Relaxed structures from a DFT study of an O vacancy near the interface of amorphous Al2O3 on β-Ga2O3(-201)

They can include metastable forms and reference structures, such as a clean host or a free molecule. Learned potentials proposed many of the starting structures, and made any amorphous part.

A periodic cell (Al96Ga120O323), relaxed in HSE06:
539
Lattice="10.9108 10.5813 0 -10.2616 10.5813 0 0 0 25.3893" pbc="T T T"
Al 0.454 9.944 0.021
Al 0.784 20.522 0.025
Ga -4.619 8.691 0.095
Ga 5.965 8.69 0.112
Ga 3.667 6.666 0.216
Ga 3.996 17.246 0.215
Ga -0.717 2.258 0.351
Ga 1.677 4.244 0.437
Ga -2.441 10.728 0.396
Ga 8.155 10.732 0.422
Ga -0.391 12.835 0.353
Ga 2.004 14.822 0.437
O 3.366 4.862 0.814
O 5.44 6.949 0.77
O -5.147 6.953 0.772
O 3.692 15.442 0.816
O -2.989 9.084 1.019
O 7.603 9.081 1.022
O 0.981 2.675 1.074
O 0.389 5.523 1.067
O -5.823 9.965 1.091
O 4.759 9.957 1.104
O 1.304 13.256 1.077
O 0.72 16.105 1.071
O -2.201 6.138 1.167
O -0.677 11.05 1.167
O 9.916 11.052 1.173
O -6.377 12.495 1.232
O 4.204 12.494 1.239
O -4.067 14.6 1.16
O 6.526 14.601 1.159
O -1.874 16.719 1.166
O 2.606 7.696 1.291
O -0.105 8.498 1.312
O -8.741 10.432 1.317
O 1.84 10.432 1.318
O -3.612 12.025 1.252
O 6.972 12.017 1.262
O 2.933 18.278 1.29
O 0.224 19.08 1.316
O -1.775 3.388 1.415
O -1.457 13.971 1.41
Ga -4.14 5.897 2.008
Ga -3.818 16.476 2.012
Ga 4.658 14.349 2.08
Ga -5.929 14.35 2.078
Ga 1.031 7.196 2.248
Ga -1.904 8.036 2.178
Ga -7.373 9.282 2.158
Ga 3.209 9.282 2.162
Ga -8.192 12.188 2.227
Ga 2.394 12.188 2.23
Ga 1.36 17.776 2.248
Ga -1.577 18.614 2.183
Ga -5.198 11.384 2.413
Ga 5.388 11.379 2.415
Ga -1.214 4.952 2.476
Ga -2.997 13.487 2.483
Ga 7.589 13.487 2.478
Ga -0.89 15.534 2.477
Ga 0.25 10.115 2.622
Ga 0.578 20.695 2.626
O 2.755 3.219 3.15
O 4.928 5.32 3.113
O -3.476 7.372 3.14
O 7.108 7.371 3.14
O 5.255 15.902 3.112
O 3.079 13.801 3.152
O -0.697 6.721 3.261
O -6.949 10.973 3.294
O 3.635 10.973 3.298
O -4.76 13.11 3.335
O 5.825 13.111 3.334
O -0.374 17.302 3.263
O -2.923 4.64 3.361
O 2.069 6.034 3.428
O -6.302 8.193 3.414
O 4.283 8.191 3.418
O 1.477 8.838 3.41
O -1.339 9.459 3.443
O 9.247 9.46 3.444
O -2.6 15.223 3.362
O 2.395 16.617 3.43
O 1.804 19.419 3.411
O 0.617 1.085 3.476
O -4.135 10.262 3.504
O 6.45 10.26 3.508
O 0.939 11.666 3.476
O -0.068 3.933 3.568
O -1.941 12.352 3.6
O 8.645 12.352 3.6
O 0.255 14.514 3.568
Ga 3.778 6.501 3.955
Ga -4.603 8.543 4.009
Ga 5.981 8.541 4.012
Ga 4.105 17.084 3.954
Ga -0.583 2.27 4.149
Ga 1.654 4.362 4.067
Ga 1.978 14.945 4.067
Ga -2.474 10.689 4.154
Ga 8.112 10.69 4.156
Ga -0.258 12.852 4.15
Ga -0.827 6.88 5.134
Ga -0.502 17.461 5.136
Ga -3.022 4.766 5.21
Ga -7.064 11.1 5.154
Ga 3.522 11.1 5.157
Ga -4.879 13.226 5.196
Ga 5.707 13.227 5.195
Ga -2.698 15.348 5.212
Ga 1.383 8.954 5.251
Ga 1.709 19.534 5.252
O -1.317 5.205 5.724
O 0.855 7.277 5.737
O -7.514 9.43 5.744
O 3.071 9.43 5.746
O -5.364 11.538 5.711
O 5.223 11.539 5.713
O -3.184 13.661 5.748
O 7.402 13.661 5.749
O -0.993 15.786 5.725
O 1.179 17.858 5.738
O 1.502 4.483 5.933
O 3.673 6.601 5.863
O -4.717 8.705 5.894
O 5.868 8.705 5.896
O 1.825 15.065 5.933
O 3.999 17.184 5.862
O -0.71 2.388 5.998
O -4.168 5.956 5.958
O -1.969 8.051 5.957
O 0.214 10.162 5.993
O -2.571 10.837 5.995
O 8.015 10.837 5.997
O -8.192 12.29 5.973
O 2.394 12.29 5.975
O -0.385 12.97 5.998
O -6.029 14.416 5.952
O 4.557 14.417 5.953
O -3.844 16.537 5.959
O -1.645 18.632 5.959
O 0.538 20.743 5.994
Ga 4.856 5.382 6.947
Ga -6.483 8.351 6.939
Ga 4.102 8.351 6.941
Ga 5.181 15.963 6.946
Ga 0.507 1.134 6.988
Ga 2.683 3.251 6.976
Ga -0.294 4.143 6.988
Ga 1.903 6.232 6.956
Ga -3.529 7.489 6.96
Ga 7.057 7.489 6.962
Ga -1.35 9.588 6.989
Ga 9.236 9.588 6.99
Ga -4.328 10.483 6.973
Ga 6.258 10.484 6.975
Ga 0.831 11.716 6.989
Ga -2.153 12.609 7.016
Ga 8.433 12.609 7.016
Ga 3.008 13.832 6.976
Ga 0.03 14.724 6.989
Ga 2.228 16.813 6.957
O 2.525 7.784 7.947
O 2.85 18.366 7.946
O 0.92 2.904 7.996
O -1.857 3.578 8.006
O 3.107 5.026 7.989
O 0.348 5.664 7.995
O -5.308 7.128 7.977
O 5.278 7.128 7.978
O -3.127 9.232 7.992
O 7.459 9.232 7.993
O -5.872 9.896 7.969
O 4.714 9.896 7.97
O -0.946 11.362 8.007
O 9.641 11.362 8.007
O -3.718 12.031 7.997
O 6.868 12.031 7.998
O 1.244 13.486 7.997
O -1.533 14.159 8.006
O 3.432 15.608 7.989
O 0.672 16.246 7.997
O -2.497 6.424 8.219
O -0.312 8.523 8.223
O -8.715 10.644 8.221
O 1.871 10.645 8.222
O -6.535 12.771 8.212
O 4.051 12.771 8.212
O -4.366 14.901 8.217
O 6.221 14.901 8.216
O -2.173 17.005 8.22
O 0.013 19.104 8.224
Ga -3.008 4.763 8.805
Ga -0.805 6.849 8.794
Ga 1.385 8.961 8.774
Ga -7.019 11.087 8.763
Ga 3.567 11.088 8.764
Ga -4.856 13.228 8.792
Ga 5.73 13.229 8.792
Ga -2.683 15.345 8.806
Ga -0.481 17.43 8.795
Ga 1.71 19.542 8.774
Ga -5.407 7.249 9.845
Ga 5.179 7.248 9.847
Ga 0.797 3.039 9.857
Ga 2.988 5.147 9.86
Ga -3.231 9.358 9.856
Ga 7.356 9.358 9.858
Ga -1.058 11.487 9.865
Ga 9.528 11.487 9.865
Ga 1.122 13.621 9.858
Ga 3.313 15.729 9.861
O 0.315 1.353 10.404
O 2.498 3.465 10.401
O 4.68 5.582 10.43
O -3.717 7.68 10.419
O 6.869 7.68 10.421
O -1.541 9.804 10.412
O 9.046 9.803 10.413
O 0.639 11.935 10.404
O 2.823 14.047 10.402
O 5.005 16.163 10.43
O -0.36 4.23 10.638
O -6.57 8.431 10.625
O 4.016 8.431 10.626
O 1.266 9.084 10.633
O -4.39 10.564 10.618
O 6.196 10.564 10.619
O -7.13 11.211 10.624
O 3.455 11.212 10.624
O -2.214 12.686 10.641
O 8.372 12.685 10.64
O -0.036 14.813 10.639
O 1.59 19.664 10.634
O -3.105 4.887 10.672
O 1.838 6.331 10.672
O -0.909 6.984 10.66
O -4.958 13.347 10.656
O 5.628 13.347 10.656
O -2.78 15.468 10.674
O 2.163 16.913 10.673
O -0.584 17.565 10.662
Ga -5.938 9.979 11.625
Ga 4.648 9.979 11.626
Ga -8.903 10.857 11.628
Ga 1.684 10.858 11.628
Ga -3.775 12.104 11.648
Ga 6.812 12.105 11.648
Ga -1.914 3.652 11.658
Ga 0.265 5.76 11.686
Ga -2.69 6.628 11.711
Ga 2.462 7.868 11.665
Ga -0.496 8.733 11.666
Ga -6.724 12.989 11.664
Ga 3.863 12.989 11.664
Ga -1.589 14.234 11.659
Ga -4.558 15.108 11.711
Ga 6.029 15.108 11.711
Ga 0.589 16.342 11.688
Ga -2.366 17.209 11.713
Ga 2.787 18.45 11.665
Ga -0.171 19.313 11.667
O 0.119 10.29 12.619
O -8.276 12.392 12.629
O 2.31 12.392 12.629
O 0.444 20.871 12.619
O -4.261 6.07 12.697
O -2.06 8.178 12.655
O -7.707 9.609 12.669
O 2.879 9.609 12.668
O -5.526 11.754 12.717
O 5.06 11.754 12.716
O -3.329 13.879 12.739
O 7.258 13.88 12.739
O -6.134 14.541 12.658
O 4.453 14.542 12.657
O -3.937 16.651 12.697
O -1.736 18.759 12.657
O -0.87 2.579 12.837
O -1.462 5.417 12.773
O 0.687 7.537 12.786
O -4.901 8.912 12.838
O 5.685 8.911 12.838
O -2.738 11.028 12.843
O 7.848 11.028 12.842
O -0.545 13.161 12.839
O -1.139 15.996 12.777
O 1.011 18.118 12.789
O 1.302 4.677 12.858
O 1.626 15.258 12.859
O 3.467 6.842 12.957
O 3.792 17.425 12.956
Ga 0.824 2.999 13.391
Ga -3.218 9.353 13.415
Ga 7.368 9.352 13.416
Ga -1.041 11.483 13.351
Ga 9.545 11.482 13.351
Ga 1.15 13.58 13.393
Ga 2.969 5.147 13.461
Ga -5.421 7.271 13.466
Ga 5.165 7.271 13.466
Ga 3.294 15.73 13.459
Al -7.789 9.729 14.438
Al 2.797 9.731 14.436
Al -5.589 11.789 14.521
Al 4.997 11.79 14.521
Al -3.372 13.959 14.536
Al 7.217 13.96 14.537
Al -1.438 5.493 14.597
Al 0.565 7.642 14.601
Al -1.115 16.07 14.601
Al 0.889 18.222 14.604
O -6.133 10.151 14.942
O 4.452 10.151 14.94
O -3.961 12.339 15.002
O 6.625 12.339 15
O -2.034 3.873 15.075
O 0.196 5.975 15.117
O -8.96 10.821 15.146
O 1.625 10.821 15.145
O -1.714 14.45 15.083
O 0.519 16.554 15.119
O 0.742 2.901 15.217
O 2.166 8.237 15.159
O -1.172 11.562 15.188
O 9.415 11.559 15.187
O 1.066 13.483 15.22
O -4.589 15.108 15.212
O 5.998 15.108 15.213
O 2.49 18.818 15.162
O 2.883 5.035 15.269
O -2.563 6.674 15.316
O -5.237 7.372 15.31
O 5.35 7.371 15.311
O -3.318 9.491 15.255
O 7.271 9.489 15.257
O 3.207 15.619 15.266
O -2.239 17.252 15.319
O -0.595 8.755 15.399
O -6.73 12.885 15.364
O 3.856 12.886 15.365
O -0.272 19.335 15.404
Al -4.141 6.069 15.918
Al -3.818 16.648 15.919
Al -8.402 12.287 16.009
Al 2.183 12.286 16.009
Al -2.949 11.248 16.112
Al 7.638 11.255 16.114
Al -6.194 14.475 16.111
Al 4.39 14.477 16.108
Al -0.935 2.729 16.211
Al -5.016 9.053 16.167
Al 5.571 9.052 16.165
Al -0.085 10.353 16.176
Al 10.503 10.354 16.175
Al -0.612 13.305 16.213
Al -2.121 8.295 16.429
Al 8.463 8.295 16.429
Al 1.375 5.159 16.454
Al 1.695 15.741 16.451
Al 2.342 8.314 16.962
Al 2.665 18.898 16.967
O 0.113 1.372 17.122
O -4.614 10.705 17.063
O 5.969 10.706 17.057
O 0.437 11.949 17.123
O -2.286 12.822 17.079
O 8.302 12.839 17.062
O -0.086 4.169 17.185
O -1.859 10.199 17.231
O 8.723 10.206 17.237
O 0.231 14.749 17.186
O 1.51 6.788 17.346
O -3.83 8.08 17.337
O 6.756 8.08 17.339
O -6.634 9.048 17.258
O 3.953 9.044 17.254
O 1.829 17.37 17.347
O 2.674 4.187 17.444
O -3.653 5.25 17.393
O 2.99 14.772 17.437
O -3.333 15.829 17.395
O 1.042 9.456 17.454
O -7.654 11.612 17.549
O 2.929 11.608 17.546
O 1.365 20.042 17.454
O -1.271 7.192 17.704
O -5.157 14.092 17.667
O 5.424 14.105 17.672
O -0.951 17.773 17.707
Al -6.164 10.721 17.917
Al 4.419 10.715 17.912
Al -3.288 13.977 18.087
Al 7.304 13.986 18.083
Al -9.182 11.009 18.285
Al 1.403 11.004 18.287
Al -2.376 5.947 18.359
Al -2.056 16.526 18.36
Al 3.829 4.091 18.741
Al 0.331 7.419 18.691
Al 4.145 14.704 18.734
Al 0.652 17.999 18.692
Al -2.465 11.128 18.811
Al 8.114 11.119 18.818
Al -0.365 4.106 18.914
Al -0.046 14.686 18.915
O -2.116 4.257 18.97
O -1.798 14.836 18.974
Al -3.951 8.275 19.109
Al 6.631 8.269 19.111
O -3.64 12.498 19.189
O 6.948 12.498 19.164
O 0.116 5.745 19.557
O 2.113 7.894 19.631
O 0.436 16.325 19.558
O 2.432 18.489 19.624
O 4.197 5.539 19.685
O -3.1 6.809 19.717
O -5.654 8.344 19.717
O 4.926 8.331 19.711
O -3.033 9.637 19.694
O 7.546 9.631 19.704
O -5.896 11.021 19.676
O 4.691 11.017 19.662
O 4.497 16.147 19.676
O -2.78 17.384 19.722
O 0.46 2.877 19.864
O -0.279 8.585 19.921
O -1.117 11.272 19.885
O 9.458 11.269 19.896
O 0.785 13.457 19.86
O 0.042 19.166 19.922
O -9.105 10.76 19.955
O 1.489 10.753 19.956
O -6.767 13.512 20.027
O 3.808 13.52 20.001
Al 3.618 7.161 20.117
Al 3.937 17.764 20.12
Al 5.538 12.647 20.278
Al -5.016 12.59 20.361
Al 1.936 3.064 20.825
Al 1.231 9.101 20.844
Al -6.175 9.709 20.802
Al 4.407 9.705 20.79
Al 2.259 13.648 20.82
Al 1.554 19.688 20.841
Al -0.068 1.276 20.905
Al -1.532 9.615 20.861
Al 9.057 9.607 20.865
Al 0.261 11.857 20.903
O -4.449 14.246 21.036
O 6.127 14.301 20.977
Al 0.323 5.817 21.305
Al 5.354 15.888 21.35
Al 0.645 16.396 21.306
Al 5.025 5.286 21.362
Al -2.598 6.502 21.391
Al -2.275 17.077 21.395
O 1.666 4.659 21.67
O 1.986 15.238 21.67
O -1.35 5.239 21.836
O -6.488 6.879 21.803
O 4.092 6.855 21.804
O -7.68 9.423 21.762
O 2.911 9.423 21.766
O -1.027 15.817 21.84
O -1.945 8.041 21.916
O 0.004 10.245 21.917
O -1.618 18.612 21.921
O 0.331 20.822 21.919
O 1.557 1.825 21.96
O 0.898 7.317 22.003
O 5.725 12.055 21.973
O 1.888 12.407 21.955
O 1.224 17.895 22.002
O 6.408 6.231 22.073
O -4.178 6.253 22.067
O 5.536 9.317 22.08
O -5.049 9.368 22.099
O -1.102 2.209 22.243
O -0.772 12.798 22.242
O 8.139 10.537 22.33
O -2.458 10.562 22.315
Al 6.477 10.647 22.747
Al -4.138 10.794 22.683
O 4.291 4.417 22.796
Al 5.48 7.644 22.821
Al -5.094 7.672 22.817
Al -4.642 13.729 22.795
Al 5.925 13.716 22.762
O 4.611 14.997 22.771
Al -1.705 3.737 22.903
Al -1.373 14.32 22.914
Al 2.641 4.764 23.173
Al -1.012 11.233 23.207
Al 9.581 11.227 23.215
Al 2.968 15.341 23.17
O -3.402 3.695 23.494
Al -7.483 9.412 23.55
O -3.068 14.297 23.527
Al 3.098 9.41 23.555
Al 1.727 1.723 23.681
Al 0.965 7.374 23.733
Al -1.976 8.31 23.659
Al 2.051 12.302 23.678
Al 1.298 17.954 23.732
Al -1.641 18.884 23.666
O -3.672 7.954 23.987
O 6.913 7.97 23.982
O 2.047 3.413 24.148
O -7.215 11.116 24.097
O 3.369 11.113 24.101
O 2.376 13.99 24.149
O 2.184 6.137 24.215
O -0.734 7.053 24.238
O -6.318 8.168 24.183
O 4.261 8.159 24.183
O 2.516 16.717 24.213
O -0.402 17.631 24.241
O 1.52 8.953 24.262
O 1.85 19.534 24.261
O 0.231 1.028 24.362
O -0.851 4.158 24.412
O -1.181 9.735 24.396
O 9.413 9.73 24.404
O 0.555 11.609 24.359
O -4.989 12.976 24.392
O 5.589 12.996 24.407
O -0.509 14.74 24.415
O -4.389 10.508 24.473
O 6.182 10.496 24.499
O -2.001 12.259 24.679
O 8.579 12.253 24.685
Al -5.774 11.528 25.148
Al 4.806 11.552 25.145
Al 7.136 13.456 25.147
Al -3.44 13.448 25.165
Al -1.013 5.669 25.296
Al -0.68 16.249 25.3
